Relaxed surfaces of Hf2ON2 (P1)

Miller indices refer to the conventional cell with roughly a = 8.7 Å, b = 8.7 Å, c = 8.7 Å, alpha = 109.3°, beta = 109.5°, gamma = 109.4°. A slab's termination, or an adsorbate's site, needn't be the most stable one. Unless it was free, the lattice is the bulk crystal's, which may come from another functional.

A (11-3) slab (64 Hf, 64 N and 32 O atoms), relaxed in r2SCAN with the first 74 atoms held:
160
Lattice="14.185 0 0 -7.0533 12.3326 0 0 0 25.7957" pbc="T T F"
O 5.34 9.662 10.633
N 2.372 3.311 10.666
N -1.567 9.062 10.712
N 5.299 3.23 10.805
O -3.097 6.601 10.802
O 4.008 12.158 10.784
N -6.847 12.258 10.921
O 3.649 0.333 10.954
N -4.787 9.432 10.956
Hf 0.512 4.396 11.183
Hf 0.315 10.147 11.196
Hf 7.411 10.15 11.246
Hf -3.013 10.504 11.201
Hf 5.641 1.25 11.341
Hf 1.761 1.349 11.277
Hf 5.332 7.434 11.276
Hf 2.112 7.329 11.358
Hf 12.732 1.21 11.455
Hf 9.092 7.42 11.459
Hf 3.859 4.545 11.578
Hf 10.959 4.46 11.608
Hf -1.226 7.197 11.624
Hf 3.532 10.247 11.627
Hf 9.344 1.022 11.698
Hf 7.103 4.099 11.69
N 7.515 1.973 11.901
N 10.964 2.419 11.921
O 8.949 5.204 11.897
N 7.204 8.093 12.038
N 0.098 2.489 12.092
O -1.168 11.481 12.066
N -1.288 5.017 12.189
N 5.68 5.607 12.207
N 1.758 11.33 12.202
N 3.774 8.26 12.445
O 2.011 5.419 12.47
O 0.485 8.367 12.491
N 2.119 0.998 13.307
N -3.42 10.402 13.305
N 7.479 10.569 13.346
O 5.311 1.428 13.535
N 12.589 0.827 13.615
N 9.474 7.409 13.568
O 3.979 3.924 13.686
N -1.783 7.328 13.708
O 4.006 10.699 13.705
N 7.308 4.024 13.824
N 9.369 1.198 13.859
O 10.752 4.431 13.856
Hf 0.286 1.912 14.098
Hf 7.381 1.916 14.149
Hf 11.142 2.269 14.103
Hf 7.615 8.494 14.085
Hf -1.442 5.348 14.244
Hf 8.863 5.447 14.18
Hf -1.751 11.532 14.179
Hf -4.971 11.427 14.26
Hf 5.649 5.308 14.357
Hf 2.009 11.518 14.362
Hf 3.502 2.012 14.53
Hf -3.224 8.643 14.48
Hf 3.876 8.558 14.511
Hf 5.876 11.295 14.527
Hf 2.262 5.12 14.601
Hf 0.021 8.197 14.593
N 0.433 6.072 14.804
N 3.881 6.517 14.824
O 1.866 9.302 14.799
N 0.121 12.191 14.94
O -1.197 3.247 14.969
N 7.2 6.587 14.994
N 1.729 3.096 15.104
N 5.815 9.115 15.092
N -1.402 9.705 15.109
N 10.862 2.272 7.495
N 9.084 5.223 7.517
N 7.42 2.24 7.622
N 2.283 11.526 7.826
N 5.507 5.07 7.917
O -1.659 5.502 7.883
N 0.231 8.196 7.946
O 3.891 2.393 8.012
N 2.238 5.38 7.96
O 3.767 8.499 7.978
N 5.366 11.422 8.01
O -3.074 8.114 8.09
Hf 9.178 3.245 8.184
Hf 0.286 6.12 8.392
Hf 4.009 6.391 8.361
Hf 1.795 9.586 8.376
Hf 7.745 0.376 8.481
Hf 10.935 0.44 8.509
Hf -1.891 3.392 8.487
Hf 7.399 5.883 8.484
Hf 5.8 3.09 8.591
Hf 2.098 3.427 8.638
Hf 10.591 6.137 8.608
Hf 5.54 9.541 8.596
Hf -1.41 9.283 8.658
Hf 14.114 0.014 8.869
Hf 3.863 0.444 8.879
O 1.756 1.097 8.896
Hf -4.771 9.195 8.895
N 7.57 10.121 8.932
N -3.175 10.722 8.925
N 0.161 3.944 9.155
O 5.933 7.425 9.232
N 0.086 10.697 9.226
N 5.775 0.854 9.339
N 12.78 1.517 9.355
N 8.812 7.236 9.36
O 9.14 1.336 9.591
O 7.572 4.245 9.618
N 10.765 4.175 9.554
N 3.649 6.3 10.399
N 0.382 6.475 10.443
N 2.165 9.213 10.401
N 3.732 0.006 15.35
O 0.466 0.149 15.397
O -5.088 9.534 15.38
N 10.753 2.227 16.2
N 7.467 2.325 16.196
N 9.18 5.069 16.186
O -1.761 5.562 16.358
N 2.435 11.461 16.418
O 3.933 2.511 16.536
N 5.452 4.91 16.459
O -3.065 8.041 16.505
N 5.32 11.395 16.563
N 2.36 5.298 16.822
N 0.177 8.027 16.782
Hf 0.273 5.93 16.89
Hf 4.131 6.377 16.869
O 3.605 8.589 16.904
Hf 1.736 9.619 16.942
Hf 7.545 0.242 17.111
Hf 1.878 3.19 17.143
Hf 7.39 6.036 17.104
Hf 5.769 9.402 17.102
Hf -1.769 3.292 17.248
Hf -1.463 9.521 17.163
Hf 10.923 0.541 17.266
Hf 5.967 2.978 17.295
Hf 10.52 6.061 17.296
Hf 3.846 0.257 17.41
Hf 9.201 3.219 17.384
Hf -4.868 9.251 17.435
Hf 7.11 12.323 17.414
O 1.875 1.102 17.734
N 0.147 4.004 17.715
O 5.832 7.375 17.694
N 7.53 10.27 17.789
N -3.236 10.538 17.81
N 0.137 10.6 17.768
N 5.691 0.977 17.912
N 8.907 7.267 17.912
N 12.739 1.349 18.001
O 9.134 1.222 18.164
O 7.43 4.174 18.194
N 10.828 4.234 18.217

A (1-31) slab (64 Hf, 64 N and 32 O atoms), relaxed in r2SCAN with the first 74 atoms held:
160
Lattice="14.1979 0 0 7.0502 12.3344 0 0 0 25.7618" pbc="T T F"
N 11.148 3.705 10.64
O 3.94 4.284 10.696
O 14.121 10.015 10.664
N 12.577 1.119 10.781
O 5.443 6.682 10.825
N 11.242 10.12 10.813
N 5.787 0.668 10.945
N 9.216 1.108 10.928
N 7.154 3.896 10.909
Hf 5.427 2.744 11.212
Hf 1.993 3.219 11.234
Hf 9.174 3.191 11.215
Hf 16.054 8.999 11.236
Hf 11.204 5.825 11.252
Hf 14.732 12.05 11.272
Hf 7.453 5.9 11.375
Hf 14.397 5.919 11.428
Hf 10.988 12.147 11.413
Hf 17.995 12.153 11.357
Hf 0 0 11.63
Hf 12.951 3.055 11.598
Hf 12.622 8.775 11.624
Hf 9.417 9.2 11.619
Hf 3.559 6.14 11.696
Hf 5.55 8.844 11.658
O 7.583 8.066 11.915
N 19.683 10.907 11.915
O 8.952 11.343 11.877
O 3.524 1.901 12.015
N 9.304 5.261 12.095
N 16.384 10.854 12.081
N 14.839 1.995 12.216
N 10.8 7.727 12.177
N 17.778 8.253 12.153
N 16.091 4.995 12.447
O 14.601 7.936 12.434
N 12.788 5.086 12.463
O 9.082 2.77 13.299
N 5.783 2.924 13.311
N 14.353 12.324 13.305
N 11.114 11.94 13.54
O 11.055 0.185 13.596
O 7.037 5.916 13.563
O 12.558 2.583 13.725
N 4.158 6.021 13.713
N 12.543 9.355 13.68
N 5.754 8.903 13.845
N 9.183 9.343 13.827
N 7.121 12.131 13.808
Hf 8.97 4.9 14.135
Hf 19.591 10.98 14.112
Hf 9.14 11.427 14.114
Hf 16.157 11.455 14.133
Hf 4.121 1.726 14.151
Hf 7.648 7.951 14.171
Hf 7.313 1.82 14.328
Hf 14.567 1.801 14.275
Hf 18.103 8.048 14.313
Hf 10.911 8.054 14.257
Hf 5.538 4.676 14.523
Hf 16.532 5.102 14.518
Hf 14.164 8.236 14.529
Hf 12.917 11.29 14.497
Hf 10.674 2.041 14.596
Hf 12.664 4.746 14.558
O 14.698 3.968 14.814
N 12.6 6.808 14.814
O 16.067 7.244 14.776
O 17.689 10.136 14.914
N 2.221 1.162 14.994
N 9.301 6.755 14.981
N 3.716 3.628 15.076
N 10.694 4.154 15.052
N 14.805 10.23 15.116
N 7.415 8.127 7.485
O 9.074 11.125 7.602
N 19.856 11.098 7.588
O 14.29 1.801 7.84
N 18.155 7.882 7.818
N 14.282 7.999 7.903
O 11.026 8.274 7.914
N 11.174 1.924 7.991
N 12.862 4.844 7.984
N 5.432 5.161 8.047
N 16.291 5.15 8.037
O 12.601 10.82 8.111
Hf 16.288 7.255 8.348
Hf 7.292 10.019 8.281
Hf 14.716 3.834 8.394
Hf 12.563 6.887 8.371
Hf 1.746 0.686 8.491
Hf 5.832 7.17 8.53
Hf 9.068 7.456 8.476
Hf 18.404 9.876 8.479
Hf 12.613 0.575 8.596
Hf 11.123 3.88 8.591
Hf 3.806 4.083 8.617
Hf 14.423 9.883 8.612
Hf 10.653 10.256 8.717
Hf 9.512 0.988 8.838
Hf 7.042 4.157 8.824
O 14.743 12.222 8.837
Hf 5.581 0.543 8.897
N 5.515 2.575 8.938
O 8.939 3.186 8.887
O 10.599 5.949 9.136
N 2.267 2.6 9.222
N 16.33 9.413 9.23
N 3.625 0.056 9.302
N 17.834 11.837 9.318
N 7.772 6.082 9.362
N 8.971 9.137 9.568
N 5.765 9.154 9.566
O 7.499 12.043 9.599
N 14.376 4.099 10.407
O 16.152 6.869 10.412
N 12.882 7.026 10.397
N 9.003 0.89 15.344
O 7.542 3.824 15.336
N 5.714 1.006 15.376
O 9.021 11.005 16.133
N 7.314 8.267 16.207
N 19.921 11.11 16.191
O 14.09 1.871 16.377
N 18.233 7.822 16.385
O 11.072 8.429 16.41
N 5.43 5.221 16.529
N 11.274 1.98 16.573
O 12.545 10.788 16.552
N 12.89 4.752 16.839
N 16.302 5.309 16.761
N 14.111 8.051 16.768
Hf 14.82 3.826 16.919
Hf 12.435 6.87 16.851
Hf 16.289 7.424 16.885
Hf 3.842 3.841 17.126
Hf 10.851 4.002 17.078
Hf 14.605 10.128 17.131
Hf 1.907 0.832 17.15
Hf 9.048 7.335 17.177
Hf 18.256 9.954 17.221
Hf 12.668 0.423 17.268
Hf 5.928 7.263 17.305
Hf 10.511 10.345 17.269
Hf 5.58 0.736 17.42
Hf 9.429 0.987 17.366
Hf 7.092 4.177 17.371
Hf 7.292 10.052 17.471
O 9.032 3.092 17.737
O 10.651 6.005 17.656
N 2.156 2.745 17.771
N 5.579 2.756 17.837
N 16.318 9.329 17.775
O 14.588 12.256 17.763
N 3.691 0.008 17.861
N 17.9 11.998 17.939
N 7.606 6.073 17.968
O 7.362 12.16 18.104
N 9.106 9.196 18.18
N 5.659 9.119 18.256

A (111) slab (64 Hf, 64 N and 32 O atoms), relaxed in r2SCAN with the first 74 atoms held:
160
Lattice="14.185 0 0 -7.0927 12.2996 0 0 0 25.8128" pbc="T T F"
N 12.412 1.143 10.706
N 2.306 7.138 10.69
N 9.241 7.725 10.684
N 9.484 1.248 10.829
N 3.672 4.601 10.831
O -3.414 10.166 10.833
O 11.098 4.125 10.979
N 0.386 4.507 10.975
O -1.752 7.368 11.014
Hf 0.03 0.021 11.234
Hf -3.561 6.236 11.238
Hf 2.281 9.236 11.237
Hf -1.216 3.153 11.27
Hf 0.318 6.628 11.273
Hf 7.408 6.676 11.286
Hf 9.101 3.235 11.535
Hf 2.121 3.361 11.483
Hf 5.669 9.404 11.495
Hf 5.342 3.403 11.609
Hf 4.079 6.553 11.621
Hf -1.422 9.497 11.571
Hf -3.207 12.278 11.602
Hf 7.624 0.402 11.682
Hf -5.303 9.525 11.685
Hf 3.878 12.279 11.693
N -1.268 11.546 11.936
N 3.784 2.027 12.003
N 7.213 2.467 11.98
O 0.495 1.949 12.088
N 8.85 5.336 12.071
N 0.452 8.73 12.069
O 2.03 11.149 12.224
O -5.217 11.76 12.209
O 5.925 5.414 12.258
N 7.22 8.38 12.492
N 3.901 8.564 12.482
N 5.7 11.335 12.487
N -1.557 3.398 13.331
O -3.084 6.401 13.321
N 0.245 6.238 13.369
N 9.408 3.046 13.6
N 2.158 3.632 13.594
N -1.764 9.35 13.617
N 10.775 0.508 13.741
O 3.688 6.073 13.743
N -4.691 9.455 13.739
O 4.015 0.033 13.889
N 7.489 0.414 13.885
O 5.35 3.275 13.925
Hf 3.542 2.143 14.148
Hf 9.383 5.143 14.148
Hf 0.04 8.227 14.144
Hf 7.421 2.535 14.183
Hf 0.325 2.584 14.196
Hf -1.207 11.36 14.18
Hf -1.414 5.311 14.406
Hf -5.074 11.442 14.445
Hf 2.131 11.568 14.393
Hf 11.181 2.461 14.532
Hf 5.68 5.405 14.481
Hf 3.896 8.186 14.513
Hf 5.351 11.61 14.519
Hf 1.8 5.432 14.596
Hf -3.204 8.186 14.603
Hf 7.634 8.608 14.593
N 5.834 7.453 14.846
N 3.793 10.234 14.913
N 7.223 10.674 14.89
N 1.768 1.243 14.981
N 7.554 4.637 14.979
O 0.505 10.156 14.999
O 9.133 7.056 15.134
O 1.885 7.668 15.12
O 13.027 1.321 15.168
O 3.858 2.238 7.638
N 7.332 2.242 7.602
N -1.468 11.522 7.57
N -4.896 11.311 7.808
N 2.156 11.712 7.829
N 5.427 5.287 7.856
O 3.989 8.294 7.957
N -3.373 8.592 8.025
N 7.407 8.573 7.996
O 10.807 2.044 8.086
N 2.306 5.341 8.062
O 5.389 11.419 8.062
Hf 5.666 1.195 8.345
Hf 5.803 7.252 8.391
Hf 3.516 10.347 8.409
Hf 7.424 10.671 8.399
Hf 2.404 0.972 8.481
Hf 7.006 4.063 8.497
Hf -3.047 10.619 8.532
Hf 0.286 10.884 8.485
Hf 8.88 1.305 8.642
Hf 3.877 4.108 8.647
Hf 9.157 7.577 8.609
Hf 12.669 1.179 8.718
Hf 2.111 7.281 8.664
N -1.201 3.342 8.946
Hf 10.97 3.969 8.909
Hf 0.579 4.517 8.896
Hf -1.825 7.563 8.903
N -3.336 6.026 9.042
N 0.057 6.623 8.986
N 0.403 0.552 9.201
N 1.775 9.391 9.213
O 7.619 6.071 9.253
O 1.935 2.919 9.399
O 8.975 3.613 9.393
O -1.139 9.476 9.442
N 7.211 0.236 9.596
N 3.908 0.312 9.596
N 5.668 3.11 9.616
N 5.513 7.516 10.423
O 4.01 10.513 10.418
N 7.327 10.322 10.456
N 0.129 4.289 15.416
N 11.018 4.479 15.397
N -1.378 7.227 15.397
O 4.021 2.292 16.192
N -1.483 11.658 16.235
N 7.277 2.163 16.267
N 5.293 5.285 16.483
N -4.788 11.22 16.467
N 2.179 11.859 16.463
O 10.835 1.929 16.625
N 2.434 5.419 16.625
N -3.459 8.687 16.622
Hf 5.942 7.236 16.939
N 7.501 8.696 16.899
O 4.139 8.186 16.962
Hf 3.477 10.348 16.968
Hf 7.444 10.805 16.964
O 5.267 11.459 16.98
Hf 2.279 1.026 17.192
Hf 7.108 4.147 17.167
Hf 9.281 7.301 17.174
Hf 1.868 7.4 17.22
Hf 0.334 10.797 17.244
Hf 8.767 1.414 17.347
Hf 12.871 1.389 17.251
Hf 3.903 3.92 17.343
Hf -2.887 10.744 17.334
Hf 10.978 4.159 17.422
Hf 0.525 4.464 17.435
Hf -1.693 7.511 17.415
Hf 5.663 1.219 17.598
O 7.599 6.13 17.729
N 1.825 9.391 17.744
N 0.39 0.478 17.802
N -1.284 3.353 17.833
O 2.034 3.082 17.93
O 9.069 3.481 17.925
N -3.29 6.189 17.879
N 0.155 6.504 17.851
O -1.244 9.493 17.969
N 3.904 0.265 18.249
N 7.372 0.274 18.327
N 5.594 3.246 18.271

A (-311) slab (64 Hf, 64 N and 32 O atoms), relaxed in r2SCAN with the first 74 atoms held:
160
Lattice="14.1981 0 0 7.0895 12.357 0 0 0 25.769" pbc="T T F"
N 12.553 0.389 10.691
N 5.616 0.922 10.688
O 12.779 6.878 10.748
O 15.624 6.976 10.663
N 6.949 3.518 10.814
N 6.944 10.208 10.808
O 1.528 0.744 10.914
N 14.377 4 10.926
N 3.63 3.566 10.966
Hf 3.621 1.429 11.225
Hf 10.722 1.486 11.203
Hf 16.259 4.934 11.21
Hf 17.522 8.043 11.219
Hf 12.661 11.132 11.226
Hf 13.943 1.92 11.279
Hf 5.292 4.784 11.416
Hf 16.016 10.876 11.396
Hf 8.93 10.957 11.362
Hf 12.431 4.783 11.531
Hf 8.677 4.637 11.59
Hf 19.317 10.898 11.554
Hf 7.362 1.658 11.65
Hf 10.885 7.771 11.694
Hf 7.166 8.237 11.67
Hf 14.185 8.239 11.663
N 10.519 5.67 11.917
O 7.071 6.109 11.902
N 9.147 8.912 11.912
N 12.114 2.78 12.062
N 3.707 6.158 12.072
N 10.79 11.748 12.068
N 9.233 2.676 12.188
O 5.101 8.697 12.19
N 12.36 9.243 12.172
N 16.059 9.072 12.43
O 14.336 11.852 12.481
O 17.59 12.037 12.459
N 14.419 1.753 13.288
N 3.52 1.906 13.323
O 15.906 4.66 13.34
N 5.448 4.509 13.585
N 12.709 5.041 13.582
O 19.872 10.997 13.642
O 8.519 11.096 13.557
N 6.948 1.97 13.702
N 14.043 7.637 13.708
O 8.621 4.863 13.808
N 7.272 8.119 13.821
N 10.724 7.686 13.86
Hf 12.665 2.894 14.12
Hf 10.715 5.548 14.119
Hf 3.617 5.605 14.097
Hf 9.154 9.053 14.104
Hf 10.417 12.162 14.113
Hf 6.839 6.04 14.173
Hf 1.822 2.638 14.29
Hf 8.934 2.72 14.256
Hf 12.385 8.904 14.31
Hf 5.123 2.661 14.448
Hf 5.327 8.903 14.425
Hf 14.456 5.778 14.545
Hf 15.771 8.756 14.484
Hf 7.17 0 14.564
Hf 14.189 0.002 14.557
Hf 17.978 11.89 14.588
N 9.151 0.675 14.806
N 17.612 9.79 14.811
O 14.164 10.229 14.796
N 10.794 3.51 14.963
N 5.01 6.9 14.956
N 10.8 10.278 14.966
O 5.105 0.46 15.084
N 12.364 1.006 15.066
N 16.327 6.795 15.082
N 7.167 5.944 7.542
N 10.607 5.856 7.539
O 8.896 8.851 7.676
N 12.472 8.719 7.813
O 8.664 2.812 7.863
N 5.509 9.118 7.903
N 14.109 6.072 8.031
O 15.785 8.958 7.958
N 17.744 11.838 8.011
N 6.957 11.878 8.005
N 14.365 12.18 8.002
O 5.659 2.723 8.076
Hf 8.887 6.78 8.247
Hf 9.092 0.805 8.388
Hf 17.809 9.7 8.396
Hf 13.939 10.139 8.392
Hf 10.303 4.025 8.482
Hf 12.238 6.764 8.502
Hf 5.704 7.09 8.489
Hf 10.708 9.549 8.509
Hf 12.346 0.532 8.619
Hf 15.874 6.948 8.621
Hf 7.3 9.952 8.627
Hf 5.462 0.708 8.675
Hf 7.062 4.146 8.668
Hf 1.526 0.483 8.843
N 3.37 1.505 8.92
O 14.143 2.088 8.927
Hf 3.851 3.631 8.901
Hf 14.255 4.176 8.875
N 16.313 4.787 8.974
N 10.874 2.033 9.208
N 17.838 7.592 9.211
N 12.099 11.026 9.211
N 5.234 5.151 9.338
N 9.255 10.963 9.333
O 12.197 4.555 9.369
N 8.922 5.014 9.547
O 7.25 7.715 9.634
O 10.518 7.874 9.598
O 8.815 0.533 10.443
N 14.437 9.979 10.392
N 17.715 10.148 10.428
N 1.877 0.846 15.337
O 14.341 3.606 15.378
O 3.377 3.8 15.36
N 7.329 5.917 16.166
N 10.546 6.01 16.201
O 8.807 8.799 16.17
O 8.5 2.844 16.384
N 12.58 8.623 16.434
N 5.592 9.23 16.433
O 5.696 2.706 16.459
N 14.041 6.11 16.558
N 6.905 11.775 16.572
O 15.617 9.026 16.825
N 17.849 11.739 16.822
N 14.403 12.309 16.756
Hf 9.227 0.862 16.903
Hf 17.824 9.62 16.885
Hf 13.86 10.161 16.899
Hf 12.405 0.809 17.097
Hf 10.399 3.908 17.113
Hf 16.109 6.755 17.12
Hf 5.502 7.02 17.135
Hf 10.713 9.774 17.111
Hf 5.188 0.625 17.163
Hf 12.067 6.723 17.246
Hf 7.091 4.25 17.257
Hf 7.498 9.816 17.287
Hf 1.606 0.538 17.368
Hf 3.727 3.697 17.41
Hf 14.213 4.099 17.36
Hf 8.883 6.755 17.413
N 10.818 1.982 17.709
O 14.161 1.97 17.726
N 17.822 7.69 17.73
N 3.459 1.626 17.772
N 16.132 4.725 17.763
N 12.185 11.059 17.755
O 12.272 4.671 17.94
N 5.254 5.006 17.88
N 9.128 10.949 17.906
N 8.833 4.889 18.192
O 7.221 7.906 18.153
O 10.576 7.894 18.154
